Relaxed structures from a DFT study of Al on Mo's site at the 1/2⟨111⟩ screw dislocation in Mo (Im-3m)

They can include metastable forms and reference structures, such as a clean host or a free molecule. Learned potentials proposed many of the starting structures, and made any amorphous part.

The defect in the dipole's cell (AlMo692), relaxed in PBEsol with the first 510 atoms held:
693
Lattice="26.8772 -24.396 1.3538 26.8772 24.396 -1.3538 0 0 8.1315" pbc="T T T"
Mo 27.551 21.079 -1.038
Mo 14.741 12.197 -0.55
Mo 18.612 9.994 -0.378
Mo 18.611 14.401 -0.379
Mo 18.619 5.584 -0.28
Mo 22.465 7.778 -0.258
Mo 26.304 9.98 -0.275
Mo 22.466 12.197 -0.3
Mo 26.304 14.414 -0.275
Mo 22.464 16.616 -0.258
Mo 30.125 16.645 -0.294
Mo 30.104 3.303 -0.164
Mo 26.291 5.543 -0.197
Mo 26.291 18.851 -0.195
Mo 30.104 21.093 -0.162
Mo 18.591 1.157 -0.052
Mo 9.552 3.385 -0.087
Mo 22.445 3.35 -0.132
Mo 26.25 1.105 -0.048
Mo 26.25 23.29 -0.046
Mo 9.573 7.785 0.066
Mo 33.864 -3.379 0.217
Mo 18.54 -3.298 0.217
Mo 37.721 -1.165 0.218
Mo 14.756 -1.093 0.219
Mo 46.767 -3.369 0.291
Mo 13.46 5.582 0.335
Mo 13.452 9.99 0.295
Mo 42.921 -1.168 0.367
Mo 4.481 -1.073 0.375
Mo 50.574 -1.123 0.409
Mo 46.715 1.072 0.525
Mo 8.275 1.167 0.533
Mo 17.328 7.789 0.514
Mo 17.321 12.197 0.467
Mo 37.745 -9.991 0.606
Mo 37.737 -5.582 0.565
Mo 4.43 3.369 0.609
Mo 21.183 9.991 0.593
Mo 25.027 12.197 0.622
Mo 21.183 14.403 0.593
Mo 28.854 14.42 0.602
Mo 13.476 1.164 0.683
Mo 17.332 3.379 0.684
Mo 28.844 5.531 0.683
Mo 21.181 5.573 0.682
Mo 25.023 7.767 0.661
Mo 25.022 16.627 0.661
Mo 21.18 18.821 0.681
Mo 28.843 18.864 0.685
Mo 41.624 -7.786 0.834
Mo 10.882 -3.336 0.824
Mo 28.804 1.088 0.845
Mo 24.998 3.333 0.777
Mo 8.274 5.585 0.841
Mo 24.997 21.062 0.779
Mo 24.946 -1.106 0.948
Mo 21.143 1.14 0.86
Mo 28.752 -3.35 1.032
Mo 41.644 -3.385 0.987
Mo 32.605 -1.158 0.952
Mo 17.288 -1.068 1.019
Mo 24.905 -18.852 1.096
Mo 45.495 -5.585 1.072
Mo 24.905 -5.544 1.097
Mo 21.092 -3.304 1.065
Mo 12.16 3.405 1.129
Mo 12.16 7.783 1.13
Mo 32.578 -18.811 1.182
Mo 28.732 -16.617 1.158
Mo 24.893 -14.415 1.175
Mo 28.731 -12.198 1.2
Mo 24.893 -9.98 1.175
Mo 21.071 -7.75 1.196
Mo 28.732 -7.779 1.159
Mo 32.578 -5.584 1.18
Mo 49.321 -3.351 1.222
Mo 7.031 -1.067 1.238
Mo 32.585 -14.402 1.279
Mo 32.585 -9.994 1.279
Mo 36.428 -3.385 1.264
Mo 45.468 -1.158 1.301
Mo 16.033 9.992 1.327
Mo 16.033 14.403 1.326
Mo 36.455 -12.198 1.45
Mo 36.449 -7.785 1.418
Mo 13.438 -3.337 1.432
Mo 3.176 1.141 1.397
Mo 49.269 1.088 1.41
Mo 16.046 5.584 1.418
Mo 19.9 7.787 1.502
Mo 23.747 9.985 1.53
Mo 19.897 12.197 1.456
Mo 27.58 12.197 1.513
Mo 23.747 14.409 1.53
Mo 19.899 16.607 1.502
Mo 31.394 18.871 1.538
Mo 40.328 -9.991 1.648
Mo 10.846 1.166 1.581
Mo 6.988 3.379 1.576
Mo 19.891 3.368 1.649
Mo 23.737 5.558 1.61
Mo 27.576 7.757 1.552
Mo 27.576 16.637 1.553
Mo 23.736 18.836 1.611
Mo 40.336 -5.583 1.687
Mo 31.358 1.073 1.729
Mo 16.045 1.166 1.726
Mo 27.551 3.316 1.671
Mo 27.551 21.079 1.672
Mo 27.5 -23.273 1.845
Mo 27.5 -1.123 1.845
Mo 23.697 1.122 1.766
Mo 23.645 -21.079 1.938
Mo 44.204 -7.79 1.866
Mo 23.645 -3.317 1.94
Mo 35.151 -1.167 1.885
Mo 19.838 -1.074 1.882
Mo 10.861 5.582 1.923
Mo 27.46 -18.837 2
Mo 27.46 -5.559 2.001
Mo 31.305 -3.369 1.962
Mo 44.208 -3.379 2.035
Mo 5.78 -3.297 2.04
Mo 40.35 -1.167 2.029
Mo 9.564 -1.092 2.039
Mo 23.621 -16.638 2.058
Mo 31.297 -16.608 2.109
Mo 27.449 -14.409 2.081
Mo 23.616 -12.198 2.098
Mo 27.449 -9.986 2.081
Mo 23.62 -7.758 2.059
Mo 31.297 -7.788 2.109
Mo 19.802 -5.525 2.075
Mo 15.989 -3.308 2.129
Mo 31.3 -12.198 2.155
Mo 35.15 -5.585 2.193
Mo 1.927 -1.089 2.201
Mo 48.02 -1.142 2.214
Mo 14.747 7.785 2.193
Mo 14.741 12.197 2.161
Mo 35.164 -14.403 2.285
Mo 35.163 -9.993 2.284
Mo 51.823 1.105 2.303
Mo 5.729 1.157 2.31
Mo 14.768 3.384 2.347
Mo 18.612 9.994 2.332
Mo 18.611 14.401 2.332
Mo 47.969 3.303 2.419
Mo 18.619 5.584 2.431
Mo 26.304 9.98 2.436
Mo 22.466 12.197 2.411
Mo 26.304 14.414 2.436
Mo 30.125 16.645 2.417
Mo 39.037 -12.198 2.483
Mo 39.036 -7.784 2.481
Mo 39.037 -3.406 2.482
Mo 12.159 -1.109 2.486
Mo 30.104 3.303 2.546
Mo 26.291 5.543 2.514
Mo 22.465 7.778 2.452
Mo 22.464 16.616 2.452
Mo 26.291 18.851 2.515
Mo 30.104 21.093 2.549
Mo 9.552 3.385 2.624
Mo 22.445 3.35 2.579
Mo 26.25 1.105 2.663
Mo 18.591 1.157 2.659
Mo 26.25 23.29 2.665
Mo 26.199 -21.062 2.832
Mo 42.922 -5.586 2.769
Mo 8.331 -3.307 2.838
Mo 26.198 -3.333 2.834
Mo 22.392 -1.089 2.766
Mo 30.053 -1.141 2.751
Mo 9.573 7.785 2.777
Mo 22.353 -18.865 2.926
Mo 30.016 -18.822 2.929
Mo 26.174 -16.628 2.949
Mo 26.174 -7.768 2.95
Mo 30.016 -5.574 2.929
Mo 22.352 -5.531 2.928
Mo 33.864 -3.379 2.928
Mo 18.54 -3.298 2.928
Mo 37.721 -1.165 2.929
Mo 14.756 -1.093 2.93
Mo 30.013 -14.404 3.018
Mo 26.17 -12.198 2.989
Mo 22.342 -9.975 3.01
Mo 30.013 -9.992 3.018
Mo 46.767 -3.369 3.001
Mo 13.46 5.582 3.046
Mo 13.452 9.99 3.005
Mo 33.869 -16.606 3.099
Mo 33.875 -12.198 3.144
Mo 33.869 -7.79 3.097
Mo 42.921 -1.168 3.078
Mo 4.481 -1.073 3.086
Mo 50.574 -1.123 3.12
Mo 46.715 1.072 3.236
Mo 8.275 1.167 3.243
Mo 17.328 7.789 3.224
Mo 17.321 12.197 3.178
Mo 37.745 -14.406 3.317
Mo 37.745 -9.991 3.316
Mo 37.737 -5.582 3.276
Mo 4.43 3.369 3.32
Mo 21.183 9.991 3.303
Mo 25.027 12.197 3.332
Mo 21.183 14.403 3.303
Mo 28.854 14.42 3.313
Mo 13.476 1.164 3.394
Mo 17.332 3.379 3.394
Mo 28.844 5.531 3.393
Mo 21.181 5.573 3.393
Mo 25.023 7.767 3.371
Mo 25.022 16.627 3.372
Mo 21.18 18.821 3.392
Mo 28.844 18.864 3.396
Mo 41.624 -7.786 3.545
Mo 10.882 -3.336 3.535
Mo 24.998 3.333 3.488
Mo 24.997 21.062 3.489
Mo 21.143 1.14 3.571
Mo 28.804 1.088 3.556
Mo 8.274 5.585 3.552
Mo 28.753 -21.045 3.743
Mo 28.752 -3.35 3.743
Mo 41.644 -3.385 3.697
Mo 32.605 -1.158 3.663
Mo 17.288 -1.068 3.73
Mo 24.946 -1.106 3.658
Mo 24.905 -18.852 3.806
Mo 45.495 -5.585 3.782
Mo 24.905 -5.544 3.808
Mo 21.092 -3.304 3.775
Mo 12.16 3.405 3.839
Mo 12.16 7.783 3.84
Mo 32.578 -18.811 3.893
Mo 28.732 -16.617 3.869
Mo 24.893 -14.415 3.885
Mo 28.731 -12.198 3.911
Mo 24.893 -9.98 3.886
Mo 21.071 -7.75 3.906
Mo 28.732 -7.779 3.869
Mo 32.578 -5.584 3.891
Mo 49.321 -3.351 3.932
Mo 7.031 -1.067 3.949
Mo 32.585 -14.402 3.989
Mo 32.585 -9.994 3.989
Mo 36.429 -3.385 3.975
Mo 45.468 -1.158 4.011
Mo 16.033 9.992 4.037
Mo 16.033 14.403 4.036
Mo 36.449 -7.785 4.129
Mo 13.438 -3.337 4.143
Mo 3.176 1.141 4.108
Mo 49.269 1.088 4.12
Mo 16.046 5.584 4.129
Mo 36.455 -12.198 4.161
Mo 19.9 7.787 4.213
Mo 23.747 9.985 4.24
Mo 19.897 12.197 4.166
Mo 27.58 12.197 4.223
Mo 23.747 14.409 4.24
Mo 19.899 16.607 4.212
Mo 31.394 18.871 4.248
Mo 10.846 1.166 4.292
Mo 6.988 3.379 4.286
Mo 23.737 5.558 4.321
Mo 27.576 7.757 4.262
Mo 27.576 16.637 4.264
Mo 23.736 18.836 4.321
Mo 40.328 -9.991 4.359
Mo 40.336 -5.583 4.398
Mo 31.358 1.073 4.439
Mo 16.045 1.166 4.437
Mo 27.551 3.316 4.381
Mo 19.891 3.368 4.359
Mo 27.551 21.079 4.383
Mo 23.697 1.122 4.476
Mo 27.5 -23.273 4.556
Mo 23.645 -21.079 4.649
Mo 44.204 -7.79 4.576
Mo 35.151 -1.167 4.596
Mo 19.838 -1.074 4.593
Mo 27.5 -1.123 4.556
Mo 10.861 5.582 4.634
Mo 27.46 -18.837 4.71
Mo 27.46 -5.559 4.711
Mo 31.305 -3.369 4.673
Mo 44.209 -3.379 4.746
Mo 23.645 -3.317 4.651
Mo 40.351 -1.167 4.739
Mo 9.564 -1.092 4.749
Mo 23.621 -16.638 4.768
Mo 31.297 -16.608 4.82
Mo 27.449 -14.409 4.792
Mo 23.616 -12.198 4.809
Mo 27.449 -9.986 4.792
Mo 23.62 -7.758 4.77
Mo 31.297 -7.788 4.819
Mo 19.802 -5.525 4.785
Mo 5.78 -3.298 4.751
Mo 15.989 -3.308 4.839
Mo 31.3 -12.198 4.865
Mo 35.15 -5.585 4.903
Mo 1.927 -1.089 4.911
Mo 48.02 -1.142 4.924
Mo 14.747 7.785 4.903
Mo 14.741 12.197 4.871
Mo 35.164 -14.403 4.996
Mo 35.163 -9.993 4.995
Mo 51.823 1.105 5.013
Mo 5.729 1.157 5.021
Mo 18.612 9.994 5.043
Mo 18.611 14.401 5.042
Mo 47.969 3.303 5.129
Mo 14.768 3.384 5.058
Mo 18.619 5.584 5.141
Mo 26.304 9.98 5.146
Mo 22.466 12.197 5.121
Mo 26.304 14.414 5.146
Mo 30.125 16.645 5.127
Mo 39.037 -12.198 5.193
Mo 39.036 -7.784 5.192
Mo 39.037 -3.406 5.193
Mo 12.159 -1.109 5.196
Mo 26.291 5.543 5.224
Mo 22.465 7.778 5.163
Mo 22.464 16.616 5.163
Mo 26.291 18.851 5.226
Mo 30.104 3.303 5.257
Mo 9.552 3.385 5.334
Mo 22.445 3.35 5.289
Mo 30.104 21.093 5.259
Mo 26.25 1.105 5.373
Mo 18.591 1.157 5.369
Mo 26.25 23.29 5.375
Mo 26.199 -21.062 5.543
Mo 42.922 -5.586 5.48
Mo 8.331 -3.307 5.549
Mo 26.198 -3.333 5.544
Mo 22.392 -1.089 5.476
Mo 30.053 -1.141 5.462
Mo 9.573 7.785 5.487
Mo 22.353 -18.865 5.636
Mo 30.016 -18.822 5.64
Mo 30.016 -5.574 5.639
Mo 22.352 -5.531 5.639
Mo 33.864 -3.379 5.638
Mo 18.54 -3.298 5.638
Mo 37.721 -1.164 5.639
Mo 14.756 -1.093 5.64
Mo 26.174 -16.628 5.66
Mo 30.013 -14.404 5.729
Mo 26.17 -12.198 5.7
Mo 22.342 -9.975 5.72
Mo 30.013 -9.992 5.729
Mo 26.174 -7.768 5.661
Mo 46.767 -3.369 5.712
Mo 13.452 9.99 5.716
Mo 33.869 -16.606 5.809
Mo 33.869 -7.79 5.808
Mo 42.921 -1.168 5.788
Mo 4.481 -1.073 5.796
Mo 50.574 -1.123 5.83
Mo 13.46 5.582 5.756
Mo 33.875 -12.198 5.854
Mo 46.715 1.072 5.946
Mo 17.328 7.789 5.935
Mo 17.321 12.197 5.888
Mo 37.745 -14.406 6.027
Mo 37.745 -9.991 6.027
Mo 37.737 -5.582 5.986
Mo 8.275 1.167 5.954
Mo 4.43 3.369 6.03
Mo 21.183 9.991 6.014
Mo 25.027 12.197 6.043
Mo 21.183 14.403 6.014
Mo 28.854 14.42 6.024
Mo 13.476 1.164 6.105
Mo 17.332 3.379 6.105
Mo 28.844 5.531 6.104
Mo 21.181 5.573 6.103
Mo 25.023 7.767 6.082
Mo 25.022 16.627 6.083
Mo 21.18 18.821 6.103
Mo 28.844 18.864 6.107
Mo 10.882 -3.336 6.245
Mo 24.998 3.333 6.198
Mo 24.997 21.062 6.2
Mo 41.624 -7.786 6.255
Mo 21.143 1.14 6.281
Mo 28.804 1.088 6.266
Mo 8.274 5.585 6.262
Mo 41.644 -3.385 6.408
Mo 32.605 -1.158 6.374
Mo 17.288 -1.068 6.44
Mo 24.946 -1.106 6.369
Mo 28.753 -21.045 6.454
Mo 24.905 -18.852 6.517
Mo 45.495 -5.585 6.493
Mo 24.905 -5.544 6.518
Mo 28.752 -3.35 6.453
Mo 21.092 -3.304 6.486
Mo 32.578 -18.811 6.603
Mo 28.732 -16.617 6.579
Mo 24.893 -14.415 6.596
Mo 28.731 -12.198 6.621
Mo 24.893 -9.98 6.596
Mo 21.071 -7.75 6.617
Mo 28.732 -7.779 6.58
Mo 32.578 -5.584 6.601
Mo 49.321 -3.351 6.643
Mo 12.16 3.405 6.55
Mo 12.16 7.783 6.551
Mo 32.585 -14.402 6.7
Mo 32.585 -9.994 6.7
Mo 36.428 -3.385 6.685
Mo 45.468 -1.158 6.722
Mo 7.031 -1.067 6.659
Mo 16.033 9.992 6.748
Mo 16.033 14.403 6.747
Mo 36.449 -7.785 6.839
Mo 3.176 1.141 6.819
Mo 49.269 1.088 6.83
Mo 16.046 5.584 6.839
Mo 36.455 -12.198 6.871
Mo 13.438 -3.337 6.854
Mo 19.9 7.787 6.924
Mo 19.897 12.197 6.877
Mo 27.58 12.197 6.934
Mo 19.899 16.607 6.923
Mo 10.846 1.166 7.003
Mo 6.988 3.379 6.997
Mo 23.737 5.558 7.032
Mo 27.576 7.757 6.973
Mo 23.747 9.985 6.951
Mo 23.747 14.409 6.951
Mo 27.576 16.637 6.974
Mo 23.736 18.836 7.032
Mo 31.394 18.871 6.959
Mo 40.328 -9.991 7.069
Mo 40.336 -5.583 7.108
Mo 31.358 1.073 7.149
Mo 16.045 1.166 7.148
Mo 27.551 3.316 7.092
Mo 19.891 3.368 7.07
Mo 23.697 1.122 7.187
Mo 27.5 -23.273 7.266
Mo 44.204 -7.79 7.287
Mo 35.152 -1.167 7.306
Mo 19.838 -1.074 7.304
Mo 27.5 -1.123 7.266
Mo 10.861 5.582 7.345
Mo 23.645 -21.079 7.359
Mo 27.46 -18.837 7.421
Mo 27.46 -5.559 7.421
Mo 31.305 -3.369 7.383
Mo 23.645 -3.317 7.361
Mo 40.351 -1.167 7.449
Mo 23.621 -16.638 7.479
Mo 31.297 -16.608 7.53
Mo 27.449 -14.409 7.502
Mo 23.616 -12.198 7.519
Mo 27.449 -9.986 7.502
Mo 23.62 -7.758 7.48
Mo 31.297 -7.788 7.529
Mo 19.802 -5.525 7.496
Mo 44.209 -3.379 7.457
Mo 5.78 -3.297 7.462
Mo 15.989 -3.308 7.55
Mo 9.564 -1.092 7.46
Mo 31.3 -12.198 7.575
Mo 35.15 -5.585 7.614
Mo 1.927 -1.089 7.622
Mo 48.02 -1.142 7.634
Mo 14.747 7.785 7.614
Mo 35.164 -14.403 7.705
Mo 35.163 -9.993 7.705
Mo 51.823 1.105 7.724
Mo 5.729 1.157 7.732
Mo 47.969 3.303 7.84
Mo 14.768 3.384 7.769
Mo 39.037 -12.198 7.903
Mo 39.036 -7.784 7.902
Mo 39.037 -3.406 7.904
Mo 12.159 -1.109 7.907
Mo 42.922 -5.586 8.191
Mo 22.392 -1.089 8.187
Mo 30.053 -1.141 8.172
Mo 26.199 -21.062 8.253
Mo 22.353 -18.865 8.346
Mo 30.016 -5.574 8.349
Mo 22.352 -5.531 8.349
Mo 8.33 -3.307 8.26
Mo 26.198 -3.333 8.254
Mo 30.016 -18.822 8.35
Mo 26.174 -16.628 8.37
Mo 30.013 -14.404 8.439
Mo 26.17 -12.198 8.41
Mo 22.342 -9.975 8.43
Mo 30.013 -9.992 8.439
Mo 26.174 -7.768 8.371
Mo 33.869 -16.606 8.519
Mo 33.869 -7.79 8.518
Mo 33.875 -12.198 8.564
Mo 37.745 -14.406 8.737
Mo 28.753 -21.045 9.164
Mo 37.742 12.213 -0.601
Mo 33.94 9.976 -0.438
Mo 33.946 14.418 -0.443
Mo 30.126 7.75 -0.295
Mo 30.128 12.197 -0.336
Mo 44.128 5.528 -0.096
Mo 40.314 3.339 0.076
Mo 40.287 7.81 0.124
Mo 40.289 12.159 0.139
Mo 36.504 9.982 0.343
Mo 36.49 14.411 0.35
Mo 36.491 5.548 0.409
Mo 14.707 -5.546 0.491
Mo 32.671 7.75 0.539
Mo 32.671 12.197 0.497
Mo 32.672 16.646 0.539
Mo 28.855 9.975 0.602
Mo 10.887 -7.775 0.749
Mo 36.441 1.092 0.683
Mo 32.658 3.297 0.684
Mo 46.679 5.525 0.719
Mo 42.865 3.308 0.773
Mo 42.854 7.756 0.918
Mo 7.065 -5.526 0.997
Mo 39.037 1.111 1.124
Mo 39.037 5.557 1.129
Mo 21.073 -16.646 1.193
Mo 21.07 -12.198 1.237
Mo 39.028 9.986 1.157
Mo 17.255 -14.42 1.34
Mo 17.251 -9.978 1.344
Mo 17.253 -5.529 1.258
Mo 35.211 7.758 1.343
Mo 35.21 12.197 1.31
Mo 35.217 16.639 1.339
Mo 31.399 9.973 1.449
Mo 13.432 -7.774 1.506
Mo 35.208 3.307 1.485
Mo 31.396 5.524 1.537
Mo 31.402 14.422 1.45
Mo 41.632 1.09 1.569
Mo 45.418 3.296 1.568
Mo 9.613 -5.544 1.763
Mo 41.575 5.557 1.841
Mo 41.591 9.981 1.903
Mo 37.758 7.768 2.114
Mo 37.758 12.201 2.1
Mo 19.802 -14.423 2.163
Mo 19.795 -9.974 2.163
Mo 37.759 3.341 2.175
Mo 15.978 -12.197 2.306
Mo 15.978 -7.761 2.276
Mo 33.948 5.528 2.35
Mo 33.952 9.976 2.267
Mo 33.948 14.418 2.265
Mo 44.165 1.067 2.372
Mo 30.124 7.748 2.414
Mo 30.126 12.199 2.373
Mo 12.16 -9.988 2.484
Mo 12.16 -5.558 2.484
Mo 33.909 1.067 2.592
Mo 44.126 5.529 2.616
Mo 40.315 3.341 2.788
Mo 40.315 7.767 2.852
Mo 22.341 -14.42 3.007
Mo 18.524 -16.644 3.068
Mo 18.523 -12.201 3.112
Mo 18.526 -7.75 3.071
Mo 36.498 5.557 3.125
Mo 36.483 9.982 3.063
Mo 36.496 14.402 3.066
Mo 14.706 -5.543 3.2
Mo 32.673 12.195 3.209
Mo 14.7 -9.995 3.255
Mo 32.673 7.752 3.251
Mo 28.856 9.975 3.313
Mo 32.67 16.647 3.251
Mo 36.442 1.09 3.395
Mo 32.656 3.296 3.396
Mo 46.678 5.525 3.428
Mo 10.886 -7.775 3.457
Mo 42.865 3.307 3.48
Mo 42.863 7.758 3.623
Mo 7.067 -5.529 3.707
Mo 39.04 1.111 3.831
Mo 39.036 5.558 3.837
Mo 39.046 9.986 3.809
Mo 21.073 -16.647 3.905
Mo 21.071 -12.196 3.949
Mo 17.252 -5.529 3.97
Mo 35.22 7.757 4.048
Mo 35.218 12.2 4.015
Mo 35.218 16.636 4.046
Mo 17.245 -14.42 4.053
Mo 17.248 -9.978 4.056
Mo 13.438 -12.195 4.221
Mo 13.434 -7.776 4.218
Mo 35.209 3.309 4.192
Mo 31.396 5.525 4.246
Mo 31.395 9.973 4.157
Mo 31.402 14.421 4.16
Mo 41.633 1.091 4.281
Mo 45.416 3.297 4.28
Mo 9.614 -5.543 4.476
Mo 41.583 5.547 4.557
Mo 41.57 9.981 4.623
Mo 37.787 7.81 4.841
Mo 37.784 12.159 4.828
Mo 19.797 -14.422 4.871
Mo 19.795 -9.974 4.872
Mo 37.76 3.34 4.887
Mo 15.986 -12.199 5.011
Mo 15.98 -7.758 4.983
Mo 33.942 9.976 4.979
Mo 33.946 14.419 4.978
Mo 44.166 1.065 5.082
Mo 33.946 5.528 5.062
Mo 30.124 7.75 5.126
Mo 30.127 12.198 5.085
Mo 12.159 -9.988 5.191
Mo 12.161 -5.558 5.192
Mo 33.909 1.068 5.304
Mo 44.129 5.529 5.324
Mo 40.315 3.341 5.496
Mo 40.332 7.756 5.551
Mo 22.342 -14.42 5.718
Mo 18.526 -16.646 5.78
Mo 18.525 -12.198 5.824
Mo 18.524 -7.75 5.783
Mo 36.49 5.545 5.828
Mo 36.459 9.982 5.768
Mo 36.49 14.412 5.768
Mo 14.707 -5.545 5.913
Mo 32.674 12.195 5.917
Mo 14.707 -9.985 5.971
Mo 32.673 7.752 5.958
Mo 28.851 9.975 6.024
Mo 32.672 16.646 5.961
Mo 36.441 1.093 6.105
Mo 32.657 3.297 6.105
Mo 46.679 5.525 6.139
Mo 10.887 -7.773 6.17
Mo 42.863 3.311 6.193
Mo 42.863 7.757 6.338
Mo 7.067 -5.529 6.418
Mo 39.039 1.111 6.543
Mo 39.036 5.556 6.549
Al 39.037 9.982 6.549
Mo 21.071 -16.645 6.614
Mo 21.069 -12.198 6.658
Mo 17.254 -5.526 6.679
Mo 35.21 12.199 6.727
Mo 17.257 -14.42 6.758
Mo 17.251 -9.979 6.765
Mo 35.211 7.757 6.76
Mo 35.22 16.634 6.757
Mo 13.454 -12.183 6.921
Mo 13.433 -7.775 6.927
Mo 35.211 3.311 6.903
Mo 31.402 9.973 6.869
Mo 31.401 14.422 6.871
Mo 41.632 1.092 6.991
Mo 45.416 3.297 6.99
Mo 31.395 5.525 6.958
Mo 9.613 -5.545 7.185
Mo 41.583 5.545 7.269
Mo 41.615 9.982 7.33
Mo 37.742 7.756 7.546
Mo 19.795 -14.423 7.583
Mo 19.796 -9.974 7.583
Mo 37.76 3.341 7.599
Mo 15.986 -12.197 7.725
Mo 15.977 -7.763 7.696
Mo 44.164 1.068 7.792
Mo 33.945 5.529 7.773
Mo 12.159 -9.988 7.903
Mo 12.16 -5.557 7.904
Mo 33.908 1.065 8.014
Mo 22.345 -14.42 8.428
Mo 18.523 -16.644 8.492
Mo 18.523 -12.2 8.536
Mo 18.524 -7.751 8.494
Mo 14.706 -9.984 8.685
